Relaxed structures from a DFT study of the asymmetric 33.6° grain boundary (-2 -13 5)/(-3 -3 2) (Σ33) in bcc Mo

They can include metastable forms and reference structures, such as a clean host or a free molecule. Learned potentials proposed many of the starting structures, and made any amorphous part.

A form of the boundary (Mo268), relaxed in r2SCAN:
268
Lattice="10.4499 0 -0.0015 0 13.3676 0.0106 4.3077 5.802 30.4871" pbc="T T T"
Mo 2.857 2.598 0.129
Mo 8.08 2.598 0.126
Mo 3.326 7.796 0.326
Mo 8.548 7.797 0.32
Mo 9.024 12.999 0.549
Mo 3.803 12.997 0.561
Mo 4.28 4.825 0.803
Mo 9.5 4.825 0.791
Mo 4.741 10.03 0.994
Mo 9.97 10.027 0.997
Mo 10.455 1.858 1.244
Mo 5.232 1.86 1.255
Mo 0.475 7.052 1.45
Mo 5.697 7.053 1.45
Mo 0.955 12.259 1.674
Mo 6.176 12.259 1.671
Mo 1.432 4.083 1.916
Mo 6.657 4.079 1.917
Mo 1.895 9.288 2.122
Mo 7.109 9.28 2.095
Mo 2.383 1.121 2.378
Mo 7.602 1.124 2.372
Mo 2.848 6.307 2.578
Mo 8.07 6.305 2.575
Mo 3.322 11.518 2.79
Mo 8.547 11.515 2.783
Mo 9.033 3.343 3.046
Mo 3.821 3.34 3.053
Mo 4.264 8.538 3.228
Mo 9.489 8.528 3.21
Mo 9.971 13.744 3.458
Mo 4.758 13.752 3.495
Mo 5.218 5.549 3.702
Mo 10.445 5.552 3.696
Mo 5.676 10.769 3.9
Mo 10.916 10.772 3.911
Mo 0.973 2.621 4.164
Mo 6.197 2.6 4.213
Mo 1.421 7.788 4.338
Mo 6.635 7.783 4.339
Mo 1.908 12.997 4.577
Mo 7.122 13.001 4.573
Mo 2.379 4.791 4.822
Mo 7.593 4.792 4.812
Mo 2.813 10.036 5.05
Mo 8.019 9.989 4.951
Mo 3.363 1.89 5.327
Mo 8.563 1.883 5.312
Mo 3.792 7.079 5.465
Mo 9.011 7.066 5.459
Mo 4.282 12.259 5.683
Mo 9.499 12.251 5.669
Mo 4.774 4.049 5.982
Mo 10.006 4.053 5.972
Mo 10.413 9.216 6.07
Mo 5.157 9.257 6.127
Mo 10.942 14.561 6.293
Mo 6.151 6.349 6.537
Mo 0.944 6.352 6.522
Mo 5.757 14.522 6.459
Mo 6.592 11.536 6.756
Mo 1.351 11.581 6.864
Mo 1.93 3.29 7.282
Mo 7.178 3.3 7.263
Mo 7.483 8.435 7.283
Mo 2.348 8.468 7.273
Mo 3.007 13.718 7.406
Mo 8.232 13.654 7.435
Mo 3.32 5.613 7.58
Mo 8.545 5.599 7.564
Mo 8.842 10.611 7.651
Mo 3.677 10.897 7.901
Mo 5.416 13.045 8.627
Mo 5.81 5.019 8.69
Mo 11.057 5.075 8.689
Mo 4.6 7.721 8.65
Mo 9.793 7.657 8.706
Mo 11.062 14.126 8.729
Mo 11.257 9.84 8.788
Mo 5.962 10.051 8.844
Mo 4.454 2.82 8.886
Mo 9.622 2.898 8.977
Mo 9.825 11.995 9.435
Mo 8.239 14.129 9.935
Mo 3.074 5.053 9.984
Mo 8.28 5.077 9.982
Mo 3.166 9.562 10.016
Mo 8.392 9.604 10.018
Mo 3.081 14.103 9.954
Mo 6.954 7.372 10.33
Mo 1.729 7.348 10.388
Mo 1.632 2.886 10.522
Mo 6.816 2.867 10.48
Mo 1.792 11.883 10.546
Mo 6.998 11.89 10.518
Mo 5.446 5.141 11.233
Mo 10.667 5.154 11.229
Mo 5.457 14.073 11.214
Mo 5.515 9.54 11.295
Mo 10.733 9.582 11.291
Mo 10.684 14.113 11.292
Mo 4.056 7.32 11.834
Mo 9.286 7.346 11.82
Mo 4.1 11.841 11.815
Mo 4.041 2.904 11.875
Mo 9.26 2.914 11.875
Mo 9.301 11.854 11.976
Mo 2.605 5.134 12.561
Mo 7.821 5.138 12.551
Mo 2.641 9.595 12.587
Mo 7.863 9.585 12.591
Mo 2.63 14.065 12.576
Mo 7.827 14.069 12.578
Mo 6.419 2.917 13.21
Mo 11.65 2.928 13.223
Mo 6.438 7.349 13.194
Mo 11.659 7.361 13.197
Mo 6.428 11.828 13.23
Mo 11.683 11.837 13.237
Mo 4.992 5.131 13.886
Mo 10.215 5.149 13.887
Mo 5.002 9.589 13.902
Mo 10.236 9.582 13.911
Mo 5 14.058 13.903
Mo 10.225 14.068 13.928
Mo 3.568 7.361 14.546
Mo 3.578 2.91 14.566
Mo 8.8 2.919 14.569
Mo 8.805 7.36 14.558
Mo 3.59 11.831 14.561
Mo 8.805 11.829 14.601
Mo 7.379 5.134 15.236
Mo 12.594 5.136 15.237
Mo 7.377 9.597 15.242
Mo 12.602 9.597 15.24
Mo 2.159 14.057 15.246
Mo 7.374 14.059 15.247
Mo 5.949 7.364 15.882
Mo 11.163 7.362 15.923
Mo 5.948 11.834 15.925
Mo 11.185 11.833 15.937
Mo 5.953 16.274 15.914
Mo 11.175 16.284 15.917
Mo 4.528 5.126 16.555
Mo 9.753 5.136 16.58
Mo 4.517 9.612 16.572
Mo 9.752 9.604 16.581
Mo 4.538 14.045 16.597
Mo 9.762 14.063 16.597
Mo 3.07 7.357 17.246
Mo 8.325 7.366 17.253
Mo 3.094 11.833 17.286
Mo 8.315 11.845 17.29
Mo 3.103 16.266 17.26
Mo 8.334 16.277 17.273
Mo 6.926 5.125 17.905
Mo 12.124 5.129 17.907
Mo 6.891 9.609 17.892
Mo 12.113 9.599 17.896
Mo 6.932 14.056 17.932
Mo 12.148 14.06 17.922
Mo 5.453 7.34 18.508
Mo 10.697 11.874 18.649
Mo 5.493 16.28 18.608
Mo 10.712 16.29 18.608
Mo 10.653 7.352 18.669
Mo 5.468 11.848 18.664
Mo 4.069 5.08 19.191
Mo 4.02 9.612 19.192
Mo 9.238 9.653 19.188
Mo 9.297 5.12 19.269
Mo 4.086 14.039 19.254
Mo 9.308 14.053 19.251
Mo 12.961 7.311 19.937
Mo 7.756 7.304 19.965
Mo 7.937 16.327 20.003
Mo 13.121 16.308 19.961
Mo 13.025 11.846 20.095
Mo 7.799 11.822 20.154
Mo 6.514 5.065 20.548
Mo 11.672 5.091 20.529
Mo 6.362 9.589 20.465
Mo 11.587 9.632 20.467
Mo 6.473 14.116 20.501
Mo 11.679 14.141 20.5
Mo 4.928 7.199 21.048
Mo 5.131 16.295 21.506
Mo 8.792 9.142 21.639
Mo 10.299 16.374 21.598
Mo 3.496 9.353 21.695
Mo 3.692 5.067 21.754
Mo 4.96 11.536 21.777
Mo 10.153 11.473 21.833
Mo 3.696 14.119 21.794
Mo 8.944 14.175 21.793
Mo 9.337 6.149 21.856
Mo 11.077 8.296 22.582
Mo 5.912 8.583 22.832
Mo 6.209 13.595 22.919
Mo 11.434 13.581 22.904
Mo 6.521 5.54 23.048
Mo 11.746 5.476 23.077
Mo 12.406 10.725 23.21
Mo 7.27 10.759 23.2
Mo 7.575 15.893 23.221
Mo 12.824 15.904 23.201
Mo 13.402 7.613 23.619
Mo 8.162 7.658 23.727
Mo 8.602 12.844 23.946
Mo 8.996 4.672 24.024
Mo 13.809 12.842 23.961
Mo 3.812 4.633 24.19
Mo 9.596 9.937 24.356
Mo 4.341 9.977 24.413
Mo 4.748 15.141 24.511
Mo 9.979 15.144 24.501
Mo 5.254 6.942 24.814
Mo 10.471 6.935 24.8
Mo 5.742 12.128 25.024
Mo 10.961 12.115 25.018
Mo 6.191 17.311 25.171
Mo 11.391 17.304 25.156
Mo 11.94 9.158 25.433
Mo 6.735 9.205 25.533
Mo 7.16 14.402 25.672
Mo 12.374 14.402 25.662
Mo 7.631 6.193 25.91
Mo 12.845 6.197 25.906
Mo 8.118 11.41 26.144
Mo 13.332 11.406 26.145
Mo 8.557 16.594 26.27
Mo 13.78 16.573 26.32
Mo 3.837 8.421 26.572
Mo 9.078 8.425 26.583
Mo 4.308 13.642 26.787
Mo 9.535 13.644 26.782
Mo 4.782 5.45 27.025
Mo 9.995 5.441 26.989
Mo 5.264 10.665 27.273
Mo 10.489 10.656 27.255
Mo 5.72 15.851 27.437
Mo 10.932 15.853 27.43
Mo 6.206 7.679 27.7
Mo 11.432 7.676 27.693
Mo 6.684 12.889 27.908
Mo 11.906 12.886 27.906
Mo 7.151 18.07 28.111
Mo 12.37 18.073 28.105
Mo 7.644 9.913 28.388
Mo 12.858 9.905 28.361
Mo 8.096 15.115 28.566
Mo 13.322 15.111 28.568
Mo 8.577 6.935 28.812
Mo 13.798 6.934 28.809
Mo 9.056 12.141 29.033
Mo 14.279 12.141 29.033
Mo 4.299 17.336 29.239
Mo 9.521 17.333 29.228
Mo 4.783 9.167 29.487
Mo 10.012 9.164 29.489
Mo 5.253 14.369 29.692
Mo 10.473 14.369 29.68
Mo 5.729 6.195 29.934
Mo 10.951 6.196 29.922
Mo 6.205 11.397 30.163
Mo 11.428 11.397 30.157
Mo 6.674 16.596 30.357
Mo 11.896 16.596 30.354

A form of the boundary (Mo284), relaxed in r2SCAN:
284
Lattice="10.4499 0 0.0027 0 13.3676 -0.0071 4.8863 -6.333 32.2821" pbc="T T T"
Mo 2.849 9.28 0.1
Mo 8.074 9.276 0.095
Mo 3.326 1.118 0.338
Mo 8.554 1.115 0.339
Mo 3.803 6.315 0.564
Mo 9.029 6.314 0.567
Mo 4.27 11.512 0.779
Mo 9.494 11.509 0.774
Mo 4.751 3.348 1.018
Mo 9.974 3.348 1.021
Mo 5.226 8.541 1.225
Mo 10.451 8.539 1.233
Mo 0.477 0.373 1.458
Mo 5.704 0.375 1.451
Mo 0.954 5.574 1.686
Mo 6.179 5.572 1.689
Mo 1.422 10.763 1.894
Mo 6.646 10.771 1.895
Mo 1.901 2.607 2.148
Mo 7.124 2.604 2.14
Mo 7.602 7.796 2.349
Mo 2.371 7.793 2.355
Mo 2.85 -0.37 2.572
Mo 8.07 -0.372 2.564
Mo 3.334 4.839 2.826
Mo 8.562 4.83 2.819
Mo 3.797 10.019 3.007
Mo 9.029 10.021 3.01
Mo 4.267 1.861 3.235
Mo 9.499 1.859 3.245
Mo 4.746 7.047 3.469
Mo 9.979 7.052 3.492
Mo 10.44 12.245 3.686
Mo 5.216 12.255 3.692
Mo 5.702 4.105 3.931
Mo 10.936 4.088 3.939
Mo 0.95 9.273 4.149
Mo 6.188 9.291 4.122
Mo 6.648 1.113 4.342
Mo 1.422 1.111 4.371
Mo 1.902 6.299 4.597
Mo 7.128 6.302 4.584
Mo 2.347 11.487 4.773
Mo 7.573 11.497 4.796
Mo 2.846 3.362 5.072
Mo 8.08 3.364 5.057
Mo 3.318 8.571 5.253
Mo 8.57 8.559 5.262
Mo 9.023 0.361 5.444
Mo 3.795 0.385 5.469
Mo 9.524 5.553 5.737
Mo 4.299 5.578 5.778
Mo 4.743 10.723 5.886
Mo 9.962 10.724 5.906
Mo 10.443 2.577 6.123
Mo 5.195 2.668 6.086
Mo 5.7 7.863 6.268
Mo 10.936 7.817 6.428
Mo 6.119 -0.313 6.608
Mo 11.358 -0.337 6.577
Mo 1.47 4.809 6.856
Mo 6.604 4.835 6.915
Mo 1.873 9.945 7.113
Mo 7.143 9.947 7.106
Mo 7.674 1.782 7.184
Mo 2.509 1.774 7.29
Mo 2.858 7.127 7.386
Mo 8.146 7.123 7.391
Mo 3.204 -1.198 7.509
Mo 8.485 -1.113 7.585
Mo 8.88 4.192 8.009
Mo 9.827 0.91 8.503
Mo 5.521 6.778 8.509
Mo 9.477 9.223 8.463
Mo 5.615 2.526 8.587
Mo 10.677 6.223 8.614
Mo 5.704 11.429 8.608
Mo 10.891 11.481 8.647
Mo 11.097 3.181 8.797
Mo 4.297 9.178 8.777
Mo 4.105 4.597 8.885
Mo 4.423 0.296 9.181
Mo 2.945 2.426 9.927
Mo 8.185 2.472 9.897
Mo 2.849 6.841 9.897
Mo 8.09 6.785 9.855
Mo 8.147 11.233 9.862
Mo 2.904 11.266 9.862
Mo 11.903 9.024 10.225
Mo 6.856 0.208 10.321
Mo 11.985 0.22 10.255
Mo 6.713 9.032 10.295
Mo 6.688 4.609 10.373
Mo 12.012 4.687 10.622
Mo 5.293 -2.066 11.141
Mo 10.518 -2.092 11.149
Mo 5.254 6.855 11.096
Mo 10.492 6.903 11.148
Mo 5.317 2.424 11.169
Mo 10.549 2.367 11.213
Mo 9.128 0.15 11.721
Mo 9.123 4.639 11.729
Mo 9.069 9.045 11.726
Mo 3.865 9.068 11.718
Mo 3.901 0.16 11.794
Mo 3.908 4.638 11.817
Mo 2.428 -2.074 12.436
Mo 7.659 -2.07 12.447
Mo 7.647 6.845 12.431
Mo 2.46 2.38 12.511
Mo 7.679 2.406 12.478
Mo 2.434 6.892 12.49
Mo 11.483 0.15 13.092
Mo 6.274 0.165 13.091
Mo 6.263 4.641 13.106
Mo 6.242 9.068 13.077
Mo 11.47 9.082 13.084
Mo 11.473 4.643 13.174
Mo 4.82 -2.078 13.776
Mo 10.038 -2.077 13.777
Mo 4.831 2.389 13.81
Mo 10.05 2.388 13.806
Mo 4.814 6.872 13.789
Mo 10.028 6.865 13.791
Mo 8.636 0.152 14.438
Mo 8.624 4.635 14.449
Mo 8.618 9.079 14.443
Mo 3.407 0.144 14.456
Mo 3.409 4.635 14.475
Mo 3.4 9.087 14.453
Mo 7.198 -2.069 15.122
Mo 12.417 -2.072 15.126
Mo 7.207 2.391 15.124
Mo 12.42 2.386 15.139
Mo 7.191 6.862 15.13
Mo 12.413 6.87 15.149
Mo 10.996 0.149 15.793
Mo 5.789 0.154 15.794
Mo 5.784 4.63 15.803
Mo 10.988 4.63 15.806
Mo 5.778 9.083 15.803
Mo 10.991 9.084 15.796
Mo 4.354 -2.067 16.481
Mo 9.567 -2.065 16.475
Mo 4.357 2.387 16.472
Mo 9.561 2.388 16.475
Mo 4.348 6.868 16.484
Mo 9.555 6.863 16.483
Mo 2.932 0.147 17.129
Mo 8.154 0.155 17.147
Mo 2.924 4.631 17.138
Mo 8.138 4.626 17.153
Mo 2.927 9.089 17.151
Mo 8.147 9.087 17.156
Mo 6.727 -2.061 17.834
Mo 11.945 -2.07 17.824
Mo 6.721 2.382 17.828
Mo 11.936 2.383 17.802
Mo 6.708 6.866 17.839
Mo 11.938 6.873 17.821
Mo 10.53 0.146 18.488
Mo 5.316 0.152 18.486
Mo 5.295 4.629 18.471
Mo 10.514 4.629 18.468
Mo 5.306 9.094 18.501
Mo 10.525 9.096 18.502
Mo 3.871 2.375 19.104
Mo 3.875 -2.065 19.193
Mo 9.103 -2.051 19.2
Mo 9.082 2.376 19.171
Mo 3.862 6.868 19.185
Mo 9.071 6.852 19.187
Mo 12.911 0.125 19.788
Mo 7.697 0.172 19.847
Mo 7.665 4.612 19.8
Mo 12.884 4.638 19.766
Mo 7.686 9.087 19.831
Mo 12.917 9.092 19.841
Mo 6.222 2.378 20.548
Mo 11.437 2.38 20.461
Mo 11.443 6.858 20.484
Mo 11.479 -2.051 20.56
Mo 6.275 -2.027 20.552
Mo 6.217 6.867 20.557
Mo 4.852 0.114 21.129
Mo 10.027 4.594 21.109
Mo 4.796 4.65 21.064
Mo 4.826 9.109 21.128
Mo 10.051 9.084 21.136
Mo 10.091 0.162 21.182
Mo 3.332 2.33 21.655
Mo 8.657 2.408 21.904
Mo 8.632 -2.014 21.983
Mo 3.359 6.798 22.023
Mo 8.488 6.809 21.957
Mo 3.441 -2.006 22.053
Mo 7.198 -4.216 22.416
Mo 12.441 -4.249 22.416
Mo 7.255 0.233 22.422
Mo 12.495 0.177 22.38
Mo 7.159 4.545 22.381
Mo 12.4 4.591 22.351
Mo 10.922 6.721 23.096
Mo 11.239 2.421 23.393
Mo 11.048 -2.16 23.5
Mo 4.247 3.837 23.481
Mo 4.454 -4.463 23.631
Mo 9.641 -4.411 23.67
Mo 4.668 0.794 23.664
Mo 9.729 4.491 23.691
Mo 5.868 -2.206 23.815
Mo 9.824 0.239 23.769
Mo 5.517 6.108 23.774
Mo 6.465 2.826 24.269
Mo 6.86 8.131 24.693
Mo 12.141 8.215 24.768
Mo 7.198 -0.106 24.887
Mo 12.487 -0.11 24.892
Mo 12.835 5.243 24.988
Mo 7.671 5.235 25.093
Mo 8.201 -2.929 25.171
Mo 13.471 -2.927 25.164
Mo 8.74 2.183 25.362
Mo 13.874 2.208 25.421
Mo 9.225 7.33 25.669
Mo 3.986 7.354 25.7
Mo 4.408 -0.8 25.849
Mo 9.645 -0.846 26.01
Mo 10.15 4.349 26.192
Mo 4.902 4.44 26.154
Mo 5.383 -3.707 26.371
Mo 10.601 -3.706 26.391
Mo 11.046 1.44 26.499
Mo 5.821 1.465 26.54
Mo 11.55 6.632 26.808
Mo 6.321 6.656 26.833
Mo 12.026 -1.554 27.024
Mo 6.775 -1.541 27.016
Mo 7.264 3.653 27.22
Mo 12.499 3.656 27.205
Mo 7.772 -4.48 27.482
Mo 12.998 -4.469 27.505
Mo 8.216 0.715 27.694
Mo 13.443 0.719 27.68
Mo 8.697 5.905 27.936
Mo 13.923 5.907 27.907
Mo 14.394 -2.256 28.128
Mo 9.157 -2.274 28.156
Mo 4.409 2.93 28.338
Mo 9.642 2.912 28.346
Mo 4.904 -5.228 28.591
Mo 10.129 -5.237 28.586
Mo 5.366 -0.034 28.785
Mo 10.599 -0.03 28.808
Mo 5.845 5.158 29.032
Mo 11.077 5.157 29.042
Mo 6.316 -3.003 29.268
Mo 11.548 -3.002 29.27
Mo 6.783 2.188 29.459
Mo 12.01 2.178 29.451
Mo 7.274 7.389 29.714
Mo 12.494 7.388 29.706
Mo 7.743 -0.779 29.929
Mo 12.973 -0.776 29.922
Mo 8.22 4.413 30.138
Mo 13.443 4.411 30.129
Mo 8.699 -3.753 30.383
Mo 13.923 -3.746 30.383
Mo 9.165 1.445 30.589
Mo 14.391 1.443 30.592
Mo 9.641 6.643 30.827
Mo 14.867 6.645 30.819
Mo 4.893 -1.522 31.045
Mo 10.119 -1.524 31.053
Mo 5.37 3.669 31.257
Mo 10.594 3.669 31.259
Mo 5.851 -4.491 31.503
Mo 11.075 -4.494 31.498
Mo 6.316 0.704 31.711
Mo 11.542 0.702 31.714
Mo 6.79 5.903 31.939
Mo 12.018 5.9 31.94
Mo 7.271 -2.259 32.183
Mo 12.496 -2.262 32.177
